Relaxed structures: P63/mmc Er(0001) on P63/mmc Ti(0001)

9 cells of Er(0001) on 13 of Ti(0001), with [1-210] along [7-5-20]; the film is strained by −1.3% and −1.3% in the plane and +1.2% along its normal. The learned potential PET-MAD placed the film on the substrate, for up to three pairs of terminations. DFT then relaxed up to 6 Å on each side of the interface, with the rest of the substrate held and the rest of the film rigid, and the same atoms of each slab alone.

The interface (Er45Ti65), relaxed in r2SCAN+rVV10:
110
Lattice="-2.93 10.1498 0 -7.325 -7.6124 0 0 0 38.4" pbc="T T F"
Ti -7.334 -4.228 7.495
Ti -4.404 -4.228 7.495
Ti -8.799 -1.69 7.495
Ti -5.869 -1.69 7.495
Ti -2.939 -1.69 7.495
Ti -7.334 0.847 7.495
Ti -4.404 0.847 7.495
Ti -1.474 0.847 7.495
Ti -8.799 3.385 7.495
Ti -5.869 3.385 7.495
Ti -2.939 3.385 7.495
Ti -4.404 5.922 7.495
Ti -2.939 8.46 7.495
Ti -7.325 -5.922 9.666
Ti -5.86 -3.384 9.666
Ti -7.325 -0.847 9.666
Ti -4.395 -0.847 9.666
Ti -1.465 -0.847 9.666
Ti -8.79 1.691 9.666
Ti -5.86 1.691 9.666
Ti -2.93 1.691 9.666
Ti -7.325 4.228 9.666
Ti -4.395 4.228 9.666
Ti -1.465 4.228 9.666
Ti -5.86 6.765 9.666
Ti -2.93 6.765 9.666
Ti -7.325 -4.229 12.025
Ti -4.395 -4.229 12.025
Ti -8.79 -1.692 12.025
Ti -5.86 -1.692 12.025
Ti -2.93 -1.692 12.025
Ti -7.325 0.846 12.025
Ti -4.395 0.846 12.025
Ti -1.465 0.846 12.025
Ti -8.79 3.383 12.025
Ti -5.86 3.383 12.025
Ti -2.93 3.383 12.025
Ti -4.395 5.921 12.025
Ti -2.93 8.458 12.025
Ti -4.392 -0.834 14.332
Ti -8.804 1.688 14.332
Ti -1.459 4.219 14.333
Ti -7.343 -5.928 14.357
Ti -5.814 -3.38 14.377
Ti -7.328 -0.846 14.353
Ti -1.463 -0.826 14.358
Ti -5.893 1.726 14.379
Ti -2.914 1.679 14.357
Ti -4.416 4.206 14.397
Ti -7.327 4.256 14.398
Ti -2.948 6.724 14.379
Ti -5.836 6.758 14.395
Ti -7.271 -4.225 16.535
Ti -8.747 -1.759 16.53
Ti -5.833 -1.621 16.524
Ti -7.409 0.834 16.529
Ti -4.429 0.883 16.533
Ti -2.954 8.41 16.537
Ti -2.922 -1.62 16.568
Ti -2.874 3.332 16.572
Ti -8.853 3.358 16.567
Ti -4.371 -4.163 16.677
Ti -1.464 0.844 16.671
Ti -5.923 3.371 16.682
Ti -4.357 5.874 16.672
Er -3.422 0.324 19.276
Er -6.774 1.144 19.348
Er -0.934 2.839 19.281
Er -4.329 3.738 19.278
Er -7.775 4.45 19.278
Er -5.426 7.078 19.276
Er -2.919 9.569 19.275
Er -5.864 -2.28 19.351
Er -1.958 6.252 19.356
Er -6.809 -6.206 22.099
Er -4.401 -3.684 22.103
Er -7.815 -2.799 22.121
Er -1.96 -1.112 22.095
Er -5.346 -0.28 22.118
Er -8.761 0.6 22.115
Er -2.903 2.297 22.098
Er -6.288 3.116 22.102
Er -3.907 5.695 22.102
Er -5.84 -2.248 24.871
Er -3.398 0.29 24.871
Er -6.817 1.136 24.871
Er -0.957 2.827 24.871
Er -4.375 3.673 24.871
Er -7.793 4.519 24.871
Er -1.934 6.21 24.871
Er -5.352 7.056 24.871
Er -2.91 9.594 24.871
Er -6.816 -6.193 27.791
Er -4.375 -3.656 27.791
Er -7.793 -2.81 27.791
Er -1.933 -1.118 27.791
Er -5.351 -0.272 27.791
Er -8.77 0.573 27.791
Er -2.91 2.265 27.791
Er -6.328 3.111 27.791
Er -3.886 5.648 27.791
Er -5.83 -2.253 30.594
Er -3.388 0.284 30.594
Er -6.806 1.13 30.594
Er -0.947 2.822 30.594
Er -4.365 3.668 30.594
Er -7.783 4.514 30.594
Er -1.923 6.205 30.594
Er -5.341 7.051 30.594
Er -2.9 9.588 30.594

The strained slab of P63/mmc Er(0001) alone (Er45), relaxed in r2SCAN+rVV10:
45
Lattice="-2.93 10.1498 0 -7.325 -7.6124 0 0 0 25.6" pbc="T T F"
Er -5.851 -2.279 7.275
Er -3.409 0.259 7.277
Er -6.828 1.105 7.273
Er -0.968 2.796 7.27
Er -4.386 3.642 7.276
Er -7.804 4.488 7.279
Er -1.945 6.179 7.278
Er -5.362 7.026 7.274
Er -2.921 9.563 7.271
Er -6.819 -6.188 10.012
Er -4.377 -3.651 10.013
Er -7.795 -2.805 10.012
Er -1.935 -1.113 10.013
Er -5.354 -0.268 10.012
Er -8.772 0.578 10.012
Er -2.911 2.27 10.013
Er -6.33 3.115 10.014
Er -3.889 5.653 10.014
Er -5.84 -2.24 12.811
Er -3.398 0.298 12.811
Er -6.816 1.144 12.811
Er -0.956 2.835 12.811
Er -4.375 3.681 12.811
Er -7.793 4.527 12.811
Er -1.933 6.218 12.811
Er -5.351 7.064 12.811
Er -2.91 9.602 12.811
Er -6.816 -6.185 15.731
Er -4.374 -3.648 15.731
Er -7.793 -2.802 15.731
Er -1.933 -1.11 15.731
Er -5.351 -0.264 15.731
Er -8.769 0.581 15.731
Er -2.909 2.273 15.731
Er -6.328 3.119 15.731
Er -3.886 5.656 15.731
Er -5.829 -2.245 18.534
Er -3.388 0.292 18.534
Er -6.806 1.138 18.534
Er -0.946 2.83 18.534
Er -4.364 3.676 18.534
Er -7.783 4.522 18.534
Er -1.923 6.213 18.534
Er -5.341 7.059 18.534
Er -2.899 9.596 18.534
